Relaxed surfaces of Hf3P (I-4)

Miller indices refer to the conventional cell with roughly a = 10.7 Å, c = 5.3 Å. A slab's termination, or an adsorbate's site, needn't be the most stable one. Unless it was free, the lattice is the bulk crystal's, which may come from another functional.

A (100) slab (24 Hf and 8 P atoms), relaxed in r2SCAN:
32
Lattice="5.2751 0 0 0 10.7259 0 0 0 25.1416" pbc="T T F"
Hf 4.042 1.56 7.696
P 1.472 2.133 7.719
Hf 5.137 6.258 8.278
Hf 2.586 4.48 8.449
Hf 1.225 10.455 8.758
Hf 2.607 7.681 9.101
P 3.845 10.214 9.268
Hf 0.012 3.413 9.539
Hf 2.689 1.916 10.304
P 1.188 5.795 10.404
Hf 0.027 8.351 10.568
Hf 3.84 5.668 11.061
Hf 0.113 0.891 11.418
Hf 2.582 9.574 11.623
P 4.118 3.149 12.169
Hf 1.441 3.887 12.268
Hf 1.441 6.839 12.874
P 4.118 7.577 12.972
Hf 2.582 1.152 13.519
Hf 0.113 9.835 13.724
Hf 3.84 5.058 14.08
Hf 0.027 2.375 14.574
P 1.188 4.931 14.737
Hf 2.689 8.81 14.838
Hf 0.012 7.313 15.603
P 3.845 0.512 15.874
Hf 2.607 3.045 16.041
Hf 1.225 0.27 16.384
Hf 2.586 6.246 16.692
Hf 5.137 4.468 16.864
P 1.472 8.593 17.423
Hf 4.042 9.166 17.445

A (312) slab (60 Hf and 20 P atoms), relaxed in r2SCAN with the first 27 atoms held:
80
Lattice="8.0299 0 0 -3.4654 18.149 0 0 0 24.5748" pbc="T T F"
P -0.17 10.254 10.628
Hf 0.744 18.056 10.654
Hf 1.186 0.579 10.828
Hf 0.438 12.864 10.769
Hf 2.979 7.762 11.664
Hf 4.164 16.331 11.743
Hf 3.195 13.095 11.764
Hf 3.448 2.55 11.863
Hf -0.076 7.851 11.896
P 5.5 6.686 11.991
P 4.152 10.387 11.951
Hf 6.408 4.192 12.188
Hf -1.868 13.995 12.328
P -1.22 16.678 12.265
Hf 6.454 1.096 12.368
Hf 1.182 15.496 12.439
P 0.696 2.548 12.71
Hf 1.61 10.349 12.736
Hf 1.304 5.157 12.851
Hf -1.413 11.021 12.911
Hf 3.845 0.055 13.746
Hf 4.062 5.388 13.847
Hf 5.03 8.624 13.825
Hf 0.849 12.992 13.945
Hf 0.791 0.144 13.978
P 5.019 2.68 14.034
P 2.901 17.128 14.073
Hf 4.623 4.642 7.606
Hf 4.894 10.475 7.692
Hf -2.069 13.52 7.707
Hf 1.579 5.16 7.836
P 6.044 7.997 7.838
P -0.745 3.969 7.894
Hf 1.775 18.094 7.875
Hf 0.034 1.467 7.991
Hf -0.141 11.263 8.18
P 0.512 13.906 8.233
Hf 4.59 16.546 8.327
Hf 3.536 7.423 8.523
Hf 3.002 12.898 8.454
P -1.187 17.959 8.471
Hf 2.992 2.33 8.844
Hf 0.496 8.219 8.781
Hf 6.662 5.944 9.529
Hf 2.124 15.524 9.573
Hf 5.772 2.623 9.689
Hf 2.608 10.296 9.763
Hf -0.935 15.632 9.767
P 6.769 0.002 9.914
P 4.668 14.402 9.936
Hf 5.539 11.881 10.138
Hf 0.702 3.542 10.241
P 1.396 6.213 10.221
Hf 5.593 8.867 10.308
Hf 3.794 5.03 10.381
P -0.323 9.042 14.294
Hf 3.821 14.622 14.3
Hf -1.033 6.332 14.369
Hf 3.854 11.578 14.46
Hf 2.028 7.823 14.586
P -1.876 12.969 14.746
Hf 2.481 2.625 14.927
Hf -1.277 15.565 14.868
Hf -0.532 3.313 14.987
Hf 5.876 0.885 15.833
Hf 1.258 10.583 15.813
Hf 1.5 15.823 15.833
Hf 1.742 5.255 16.02
P 3.76 9.404 16.06
Hf -1.853 10.594 16.124
P 2.265 13.123 16.193
P 0.469 1.241 16.35
Hf 4.85 3.878 16.427
Hf 4.769 6.99 16.359
Hf 4.419 16.694 16.419
Hf -0.707 18.063 16.447
Hf -0.193 7.953 16.694
P -0.96 5.358 16.829
Hf -0.302 13.284 16.833
Hf 4.736 13.454 16.835
